Relaxed structures: P-3m1 MgCl2(0001) on I-42d AgInSe2(103)

12 cells of MgCl2(0001) on 2 of AgInSe2(103), with [1-100] along [010]; the film is strained by +0.7% and −2.1% in the plane and +0.7% along its normal. The learned potential PET-MAD placed the film on the substrate, for up to three pairs of terminations. DFT then relaxed up to 6 Å on each side of the interface, with the rest of the substrate held and the rest of the film rigid, and the same atoms of each slab alone.

The interface (28 Ag, 96 Cl, 28 In, 48 Mg and 56 Se atoms), relaxed in r2SCAN+rVV10:
256
Lattice="6.1283 0 0 0 21.8346 0 0 0 60.48" pbc="T T F"
Se 4.337 5.29 7.157
Se 1.273 16.207 7.157
Se 4.665 1.26 8.285
Se 1.601 12.177 8.285
In 5.578 3.702 8.523
In 2.514 14.619 8.523
Ag 3.538 6.032 9.445
Se 1.607 8.097 9.363
Ag 0.474 16.95 9.445
Se 4.671 19.014 9.363
In 2.721 10.359 9.658
In 5.785 21.276 9.658
Se 1.467 4.041 10.102
Se 4.531 14.958 10.102
Ag 3.114 1.985 10.313
Ag 0.05 12.902 10.313
Se 4.812 10.679 11.065
Se 1.748 21.596 11.065
In 0.023 8.407 11.376
In 3.087 19.325 11.376
Se 4.58 6.401 11.81
Se 1.516 17.318 11.81
In 0.024 4.34 12.233
In 3.088 15.257 12.233
Se 4.561 2.307 12.592
Se 1.496 13.225 12.592
Ag 0 0.203 13.04
Ag 3.064 11.12 13.04
Se 1.5 9.036 13.453
Se 4.564 19.953 13.453
Ag 3.064 6.952 13.866
Ag 0 17.869 13.866
Se 1.532 4.84 14.262
Se 4.596 15.757 14.262
In 3.064 2.783 14.693
In 0 13.7 14.693
Se 1.565 0.699 15.106
Se 4.629 11.616 15.106
In 0 9.532 15.519
In 3.064 20.449 15.519
Se 4.596 7.475 15.95
Se 1.532 18.392 15.95
Ag 0 5.363 16.346
Ag 3.064 16.28 16.346
Se 4.564 3.279 16.759
Se 1.5 14.196 16.759
Ag 0 1.194 17.172
Ag 3.064 12.112 17.172
Se 1.532 10 17.568
Se 4.596 20.917 17.568
In 3.064 7.943 17.999
In 0 18.86 17.999
Se 1.565 5.859 18.412
Se 4.629 16.776 18.412
In 3.064 3.775 18.825
In 0 14.692 18.825
Se 1.532 1.718 19.256
Se 4.596 12.635 19.256
Ag 0 10.523 19.652
Ag 3.064 21.44 19.652
Se 4.564 8.439 20.065
Se 1.5 19.356 20.065
Ag 0 6.354 20.478
Ag 3.064 17.272 20.478
Se 4.596 4.243 20.874
Se 1.532 15.16 20.874
In 0 2.186 21.305
In 3.064 13.103 21.305
Se 4.629 0.102 21.718
Se 1.565 11.019 21.718
In 3.064 8.934 22.131
In 0 19.852 22.131
Se 1.532 6.878 22.562
Se 4.596 17.795 22.562
Ag 3.064 4.766 22.958
Ag 0 15.683 22.958
Se 1.5 2.682 23.371
Se 4.564 13.599 23.371
Ag 3.064 0.597 23.784
Ag 0 11.514 23.784
Se 4.596 9.403 24.18
Se 1.532 20.32 24.18
In 0 7.346 24.611
In 3.064 18.263 24.611
Se 4.598 5.289 25.051
Se 1.524 16.214 25.058
In 3.101 14.164 25.443
In 0.05 3.24 25.45
Se 4.628 1.18 25.807
Se 1.538 12.116 25.817
Ag 2.935 9.933 26.247
Ag 6.064 20.868 26.296
Se 1.534 7.727 26.709
Se 4.608 18.664 26.7
Ag 3.475 5.754 27.396
Ag 0.368 16.676 27.397
Se 1.596 3.747 27.467
Se 4.61 14.673 27.488
In 3.187 1.692 27.918
In 0.066 12.614 27.911
Se 4.748 10.394 28.153
Se 1.748 21.301 28.198
In 5.705 7.998 28.343
In 2.652 18.88 28.342
Ag 5.629 4.115 29.013
Ag 2.514 14.937 29.069
Ag 2.936 11.493 29.437
Ag 6.07 0.597 29.452
Se 4.472 6.358 29.704
Se 1.418 17.236 29.697
Se 4.308 2.163 30.125
Se 1.143 13.009 30.157
Cl 5.798 0.148 33.041
Cl 5.8 3.781 33.048
Cl 2.739 5.591 33.015
Cl 5.826 7.432 33.015
Cl 2.76 9.263 33.002
Cl 5.819 11.07 33.039
Cl 5.808 18.338 33.025
Cl 2.738 20.161 33.008
Cl 2.692 1.961 33.098
Cl 2.793 12.893 33.101
Cl 5.815 14.712 33.064
Cl 2.763 16.501 33.056
Mg 3.74 0.141 34.42
Mg 3.744 3.789 34.423
Mg 0.695 5.606 34.408
Mg 3.763 7.425 34.371
Mg 0.709 9.248 34.398
Mg 3.784 11.06 34.442
Mg 0.712 12.887 34.429
Mg 0.706 16.523 34.423
Mg 3.762 18.34 34.404
Mg 0.689 20.157 34.402
Mg 0.672 1.968 34.465
Mg 3.785 14.71 34.477
Cl 1.694 0.122 35.813
Cl 4.752 1.964 35.815
Cl 1.699 3.806 35.819
Cl 4.769 5.619 35.781
Cl 1.724 7.43 35.772
Cl 4.784 9.226 35.784
Cl 1.722 11.05 35.801
Cl 4.807 12.875 35.835
Cl 1.718 14.709 35.826
Cl 4.791 16.545 35.82
Cl 1.715 18.35 35.789
Cl 4.765 20.159 35.788
Cl 5.762 0.149 38.899
Cl 2.698 1.969 38.899
Cl 5.762 3.788 38.899
Cl 2.698 5.608 38.899
Cl 5.762 7.428 38.899
Cl 2.698 9.247 38.899
Cl 5.762 11.067 38.899
Cl 2.698 12.886 38.899
Cl 5.762 14.706 38.899
Cl 2.698 16.525 38.899
Cl 5.762 18.345 38.899
Cl 2.698 20.164 38.899
Mg 3.712 0.15 40.275
Mg 0.648 1.97 40.275
Mg 3.712 3.789 40.275
Mg 0.648 5.609 40.275
Mg 3.712 7.428 40.275
Mg 0.648 9.248 40.275
Mg 3.712 11.067 40.275
Mg 0.648 12.887 40.275
Mg 3.712 14.706 40.275
Mg 0.648 16.526 40.275
Mg 3.712 18.346 40.275
Mg 0.648 20.165 40.275
Cl 1.661 0.149 41.65
Cl 4.725 1.969 41.65
Cl 1.661 3.788 41.65
Cl 4.725 5.608 41.65
Cl 1.661 7.427 41.65
Cl 4.725 9.247 41.65
Cl 1.661 11.066 41.65
Cl 4.725 12.886 41.65
Cl 1.661 14.705 41.65
Cl 4.725 16.525 41.65
Cl 1.661 18.345 41.65
Cl 4.725 20.164 41.65
Cl 5.762 0.149 44.782
Cl 2.698 1.969 44.782
Cl 5.762 3.788 44.782
Cl 2.698 5.608 44.782
Cl 5.762 7.428 44.782
Cl 2.698 9.247 44.782
Cl 5.762 11.067 44.782
Cl 2.698 12.886 44.782
Cl 5.762 14.706 44.782
Cl 2.698 16.525 44.782
Cl 5.762 18.345 44.782
Cl 2.698 20.164 44.782
Mg 3.712 0.15 46.158
Mg 0.648 1.97 46.158
Mg 3.712 3.789 46.158
Mg 0.648 5.609 46.158
Mg 3.712 7.428 46.158
Mg 0.648 9.248 46.158
Mg 3.712 11.067 46.158
Mg 0.648 12.887 46.158
Mg 3.712 14.706 46.158
Mg 0.648 16.526 46.158
Mg 3.712 18.346 46.158
Mg 0.648 20.165 46.158
Cl 1.661 0.149 47.533
Cl 4.725 1.969 47.533
Cl 1.661 3.788 47.533
Cl 4.725 5.608 47.533
Cl 1.661 7.427 47.533
Cl 4.725 9.247 47.533
Cl 1.661 11.066 47.533
Cl 4.725 12.886 47.533
Cl 1.661 14.705 47.533
Cl 4.725 16.525 47.533
Cl 1.661 18.345 47.533
Cl 4.725 20.164 47.533
Cl 5.712 0.15 50.606
Cl 2.648 1.97 50.606
Cl 5.712 3.789 50.606
Cl 2.648 5.609 50.606
Cl 5.712 7.428 50.606
Cl 2.648 9.248 50.606
Cl 5.712 11.067 50.606
Cl 2.648 12.887 50.606
Cl 5.712 14.707 50.606
Cl 2.648 16.526 50.606
Cl 5.712 18.346 50.606
Cl 2.648 20.165 50.606
Mg 3.661 0.152 51.98
Mg 0.597 1.971 51.98
Mg 3.661 3.791 51.98
Mg 0.597 5.61 51.98
Mg 3.661 7.43 51.98
Mg 0.597 9.249 51.98
Mg 3.661 11.069 51.98
Mg 0.597 12.889 51.98
Mg 3.661 14.708 51.98
Mg 0.597 16.528 51.98
Mg 3.661 18.347 51.98
Mg 0.597 20.167 51.98
Cl 1.613 0.15 53.363
Cl 4.677 1.97 53.363
Cl 1.613 3.789 53.363
Cl 4.677 5.609 53.363
Cl 1.613 7.428 53.363
Cl 4.677 9.248 53.363
Cl 1.613 11.068 53.363
Cl 4.677 12.887 53.363
Cl 1.613 14.707 53.363
Cl 4.677 16.526 53.363
Cl 1.613 18.346 53.363
Cl 4.677 20.165 53.363

The strained slab of P-3m1 MgCl2(0001) alone (96 Cl and 48 Mg atoms), relaxed in r2SCAN+rVV10:
144
Lattice="6.1283 0 0 0 21.8346 0 0 0 33.6" pbc="T T F"
Cl 5.821 0.154 6.649
Cl 2.755 1.972 6.647
Cl 5.818 3.791 6.649
Cl 2.757 5.61 6.648
Cl 5.819 7.431 6.646
Cl 2.756 9.249 6.647
Cl 5.821 11.068 6.646
Cl 2.758 12.891 6.648
Cl 5.821 14.709 6.647
Cl 2.755 16.529 6.648
Cl 5.821 18.349 6.648
Cl 2.756 20.169 6.648
Mg 3.771 0.156 8.034
Mg 0.706 1.976 8.033
Mg 3.768 3.792 8.037
Mg 0.706 5.614 8.032
Mg 3.77 7.431 8.032
Mg 0.706 9.251 8.032
Mg 3.77 11.071 8.032
Mg 0.706 12.892 8.031
Mg 3.771 14.712 8.032
Mg 0.707 16.531 8.033
Mg 3.771 18.352 8.032
Mg 0.707 20.171 8.033
Cl 1.723 0.154 9.408
Cl 4.788 1.973 9.41
Cl 1.722 3.795 9.409
Cl 4.786 5.612 9.407
Cl 1.723 7.432 9.405
Cl 4.786 9.251 9.406
Cl 1.721 11.07 9.406
Cl 4.786 12.89 9.405
Cl 1.722 14.71 9.407
Cl 4.786 16.531 9.407
Cl 1.722 18.35 9.408
Cl 4.786 20.17 9.407
Cl 5.765 0.152 12.491
Cl 2.701 1.972 12.491
Cl 5.765 3.791 12.491
Cl 2.701 5.611 12.491
Cl 5.765 7.43 12.491
Cl 2.701 9.25 12.491
Cl 5.765 11.069 12.491
Cl 2.701 12.889 12.491
Cl 5.765 14.708 12.491
Cl 2.701 16.528 12.491
Cl 5.765 18.348 12.491
Cl 2.701 20.167 12.491
Mg 3.716 0.153 13.866
Mg 0.651 1.972 13.866
Mg 3.716 3.792 13.866
Mg 0.651 5.611 13.866
Mg 3.716 7.431 13.866
Mg 0.651 9.251 13.866
Mg 3.716 11.07 13.866
Mg 0.651 12.89 13.866
Mg 3.716 14.709 13.866
Mg 0.651 16.529 13.866
Mg 3.716 18.348 13.866
Mg 0.651 20.168 13.866
Cl 1.664 0.152 15.241
Cl 4.729 1.972 15.241
Cl 1.664 3.791 15.241
Cl 4.729 5.611 15.241
Cl 1.664 7.43 15.241
Cl 4.729 9.25 15.241
Cl 1.664 11.069 15.241
Cl 4.729 12.889 15.241
Cl 1.664 14.708 15.241
Cl 4.729 16.528 15.241
Cl 1.664 18.347 15.241
Cl 4.729 20.167 15.241
Cl 5.765 0.152 18.373
Cl 2.701 1.972 18.373
Cl 5.765 3.791 18.373
Cl 2.701 5.611 18.373
Cl 5.765 7.43 18.373
Cl 2.701 9.25 18.373
Cl 5.765 11.069 18.373
Cl 2.701 12.889 18.373
Cl 5.765 14.708 18.373
Cl 2.701 16.528 18.373
Cl 5.765 18.348 18.373
Cl 2.701 20.167 18.373
Mg 3.716 0.153 19.749
Mg 0.651 1.972 19.749
Mg 3.716 3.792 19.749
Mg 0.651 5.611 19.749
Mg 3.716 7.431 19.749
Mg 0.651 9.251 19.749
Mg 3.716 11.07 19.749
Mg 0.651 12.89 19.749
Mg 3.716 14.709 19.749
Mg 0.651 16.529 19.749
Mg 3.716 18.348 19.749
Mg 0.651 20.168 19.749
Cl 1.664 0.152 21.124
Cl 4.729 1.972 21.124
Cl 1.664 3.791 21.124
Cl 4.729 5.611 21.124
Cl 1.664 7.43 21.124
Cl 4.729 9.25 21.124
Cl 1.664 11.069 21.124
Cl 4.729 12.889 21.124
Cl 1.664 14.708 21.124
Cl 4.729 16.528 21.124
Cl 1.664 18.347 21.124
Cl 4.729 20.167 21.124
Cl 5.715 0.153 24.197
Cl 2.651 1.973 24.197
Cl 5.715 3.792 24.197
Cl 2.651 5.612 24.197
Cl 5.715 7.431 24.197
Cl 2.651 9.251 24.197
Cl 5.715 11.07 24.197
Cl 2.651 12.89 24.197
Cl 5.715 14.709 24.197
Cl 2.651 16.529 24.197
Cl 5.715 18.349 24.197
Cl 2.651 20.168 24.197
Mg 3.664 0.155 25.571
Mg 0.6 1.974 25.571
Mg 3.664 3.794 25.571
Mg 0.6 5.613 25.571
Mg 3.664 7.433 25.571
Mg 0.6 9.252 25.571
Mg 3.664 11.072 25.571
Mg 0.6 12.891 25.571
Mg 3.664 14.711 25.571
Mg 0.6 16.53 25.571
Mg 3.664 18.35 25.571
Mg 0.6 20.17 25.571
Cl 1.616 0.153 26.954
Cl 4.68 1.973 26.954
Cl 1.616 3.792 26.954
Cl 4.68 5.612 26.954
Cl 1.616 7.431 26.954
Cl 4.68 9.251 26.954
Cl 1.616 11.07 26.954
Cl 4.68 12.89 26.954
Cl 1.616 14.709 26.954
Cl 4.68 16.529 26.954
Cl 1.616 18.349 26.954
Cl 4.68 20.168 26.954

The interface (28 Ag, 96 Cl, 28 In, 48 Mg and 56 Se atoms), relaxed in r2SCAN+rVV10:
256
Lattice="6.1283 0 0 0 21.8346 0 0 0 60.48" pbc="T T F"
Se 1.17 3.888 7.407
Se 4.234 14.805 7.407
Se 4.493 10.604 7.956
Se 1.429 21.521 7.956
Ag 2.938 5.346 8.313
Ag 6.002 16.263 8.313
Ag 2.534 2.006 8.614
Ag 5.598 12.923 8.614
In 5.663 8.928 9.338
In 2.599 19.846 9.338
Se 4.739 6.514 9.576
Se 1.675 17.431 9.576
In 0.086 4.297 9.662
In 3.15 15.214 9.662
Se 4.656 2.224 10.157
Se 1.592 13.142 10.157
Ag 0.423 0.203 10.303
Ag 3.487 11.12 10.303
Se 1.53 9.177 10.946
Se 4.594 20.095 10.946
Ag 2.867 6.953 11.475
Ag 5.931 17.871 11.475
Se 1.51 4.746 11.815
Se 4.574 15.664 11.815
In 3.135 2.746 12.191
In 0.07 13.663 12.191
Se 1.565 0.699 12.633
Se 4.629 11.616 12.633
In 0 9.532 13.046
In 3.064 20.449 13.046
Se 4.596 7.475 13.477
Se 1.532 18.392 13.477
Ag 0 5.363 13.873
Ag 3.064 16.28 13.873
Se 4.564 3.279 14.286
Se 1.5 14.196 14.286
Ag 0 1.194 14.699
Ag 3.064 12.112 14.699
Se 1.532 10 15.095
Se 4.596 20.917 15.095
In 3.064 7.943 15.526
In 0 18.86 15.526
Se 1.565 5.859 15.939
Se 4.629 16.776 15.939
In 3.064 3.775 16.352
In 0 14.692 16.352
Se 1.532 1.718 16.783
Se 4.596 12.635 16.783
Ag 0 10.523 17.179
Ag 3.064 21.44 17.179
Se 4.564 8.439 17.592
Se 1.5 19.356 17.592
Ag 0 6.354 18.005
Ag 3.064 17.272 18.005
Se 4.596 4.243 18.401
Se 1.532 15.16 18.401
In 0 2.186 18.832
In 3.064 13.103 18.832
Se 4.629 0.102 19.245
Se 1.565 11.019 19.245
In 3.064 8.934 19.658
In 0 19.852 19.658
Se 1.532 6.878 20.089
Se 4.596 17.795 20.089
Ag 3.064 4.766 20.485
Ag 0 15.683 20.485
Se 1.5 2.682 20.898
Se 4.564 13.599 20.898
Ag 3.064 0.597 21.311
Ag 0 11.514 21.311
Se 4.596 9.403 21.707
Se 1.532 20.32 21.707
In 0 7.346 22.138
In 3.064 18.263 22.138
Se 4.629 5.262 22.551
Se 1.565 16.179 22.551
In 0 3.177 22.964
In 3.064 14.095 22.964
Se 4.596 1.12 23.395
Se 1.532 12.038 23.395
Ag 3.064 9.926 23.791
Ag 0 20.843 23.791
Se 1.5 7.842 24.204
Se 4.564 18.759 24.204
Ag 3.068 5.759 24.654
Ag 0.034 16.702 24.674
Se 1.541 3.637 25.026
Se 4.609 14.576 25.016
In 3.102 1.582 25.43
In 0.021 12.509 25.416
Se 4.563 10.491 25.859
Se 1.511 21.403 25.85
In 6.121 8.494 26.261
In 3.072 19.411 26.276
Se 4.786 6.221 26.613
Se 1.737 17.139 26.644
Ag 0.295 4.211 27.318
Ag 3.338 15.071 27.309
Se 4.661 2.179 27.434
Se 1.563 13.066 27.438
In 2.704 6.5 28.043
Ag 2.912 10.851 28.127
In 5.782 17.459 28.066
Ag 6.047 0.018 28.153
Se 1.414 8.663 28.424
Se 4.513 19.637 28.42
In 5.63 13.199 29.01
In 2.635 2.243 29.056
Se 1.705 4.622 29.483
Se 4.727 15.581 29.468
Se 1.906 0.047 29.792
Se 4.81 11.075 29.848
Cl 0.43 19.047 32.746
Cl 0.377 0.872 32.844
Cl 3.458 2.665 32.789
Cl 0.389 4.477 32.806
Cl 3.472 6.303 32.773
Cl 0.413 8.13 32.784
Cl 3.472 9.919 32.828
Cl 0.47 11.772 32.833
Cl 3.501 13.584 32.777
Cl 0.453 15.391 32.77
Cl 3.502 17.227 32.755
Cl 3.502 20.863 32.809
Mg 4.517 15.402 34.143
Mg 1.454 17.23 34.137
Mg 1.434 20.865 34.148
Mg 4.486 0.839 34.21
Mg 1.406 2.664 34.198
Mg 4.476 4.488 34.178
Mg 1.419 6.314 34.157
Mg 4.497 8.125 34.178
Mg 1.444 9.94 34.205
Mg 4.516 11.761 34.154
Mg 1.466 13.583 34.198
Mg 4.511 19.044 34.153
Cl 2.429 4.493 35.549
Cl 5.525 13.597 35.545
Cl 2.473 15.422 35.537
Cl 5.532 17.222 35.518
Cl 2.454 19.037 35.53
Cl 2.437 0.847 35.566
Cl 5.481 2.682 35.58
Cl 5.501 6.306 35.55
Cl 2.445 8.101 35.566
Cl 5.52 9.943 35.564
Cl 2.486 11.77 35.574
Cl 5.528 20.839 35.561
Cl 0.379 0.854 38.651
Cl 3.443 2.673 38.651
Cl 0.379 4.493 38.651
Cl 3.443 6.312 38.651
Cl 0.379 8.132 38.651
Cl 3.443 9.951 38.651
Cl 0.379 11.771 38.651
Cl 3.443 13.591 38.651
Cl 0.379 15.41 38.651
Cl 3.443 17.23 38.651
Cl 0.379 19.049 38.651
Cl 3.443 20.869 38.651
Mg 4.457 0.854 40.026
Mg 1.393 2.674 40.026
Mg 4.457 4.493 40.026
Mg 1.393 6.313 40.026
Mg 4.457 8.133 40.026
Mg 1.393 9.952 40.026
Mg 4.457 11.772 40.026
Mg 1.393 13.591 40.026
Mg 4.457 15.411 40.026
Mg 1.393 17.23 40.026
Mg 4.457 19.05 40.026
Mg 1.393 20.869 40.026
Cl 2.406 0.853 41.401
Cl 5.471 2.673 41.401
Cl 2.406 4.493 41.401
Cl 5.471 6.312 41.401
Cl 2.406 8.132 41.401
Cl 5.471 9.951 41.401
Cl 2.406 11.771 41.401
Cl 5.471 13.59 41.401
Cl 2.406 15.41 41.401
Cl 5.471 17.229 41.401
Cl 2.406 19.049 41.401
Cl 5.471 20.869 41.401
Cl 0.379 0.854 44.533
Cl 3.443 2.673 44.533
Cl 0.379 4.493 44.533
Cl 3.443 6.312 44.533
Cl 0.379 8.132 44.533
Cl 3.443 9.951 44.533
Cl 0.379 11.771 44.533
Cl 3.443 13.591 44.533
Cl 0.379 15.41 44.533
Cl 3.443 17.23 44.533
Cl 0.379 19.049 44.533
Cl 3.443 20.869 44.533
Mg 4.457 0.854 45.909
Mg 1.393 2.674 45.909
Mg 4.457 4.493 45.909
Mg 1.393 6.313 45.909
Mg 4.457 8.133 45.909
Mg 1.393 9.952 45.909
Mg 4.457 11.772 45.909
Mg 1.393 13.591 45.909
Mg 4.457 15.411 45.909
Mg 1.393 17.23 45.909
Mg 4.457 19.05 45.909
Mg 1.393 20.869 45.909
Cl 2.406 0.853 47.284
Cl 5.471 2.673 47.284
Cl 2.406 4.493 47.284
Cl 5.471 6.312 47.284
Cl 2.406 8.132 47.284
Cl 5.471 9.951 47.284
Cl 2.406 11.771 47.284
Cl 5.471 13.59 47.284
Cl 2.406 15.41 47.284
Cl 5.471 17.229 47.284
Cl 2.406 19.049 47.284
Cl 5.471 20.869 47.284
Cl 0.329 0.855 50.357
Cl 3.393 2.674 50.357
Cl 0.329 4.494 50.357
Cl 3.393 6.313 50.357
Cl 0.329 8.133 50.357
Cl 3.393 9.952 50.357
Cl 0.329 11.772 50.357
Cl 3.393 13.591 50.357
Cl 0.329 15.411 50.357
Cl 3.393 17.23 50.357
Cl 0.329 19.05 50.357
Cl 3.393 20.87 50.357
Mg 4.406 0.856 51.731
Mg 1.342 2.676 51.731
Mg 4.406 4.495 51.731
Mg 1.342 6.315 51.731
Mg 4.406 8.134 51.731
Mg 1.342 9.954 51.731
Mg 4.406 11.773 51.731
Mg 1.342 13.593 51.731
Mg 4.406 15.412 51.731
Mg 1.342 17.232 51.731
Mg 4.406 19.052 51.731
Mg 1.342 20.871 51.731
Cl 2.358 0.855 53.115
Cl 5.422 2.674 53.115
Cl 2.358 4.494 53.115
Cl 5.422 6.313 53.115
Cl 2.358 8.133 53.115
Cl 5.422 9.952 53.115
Cl 2.358 11.772 53.115
Cl 5.422 13.591 53.115
Cl 2.358 15.411 53.115
Cl 5.422 17.231 53.115
Cl 2.358 19.05 53.115
Cl 5.422 20.87 53.115
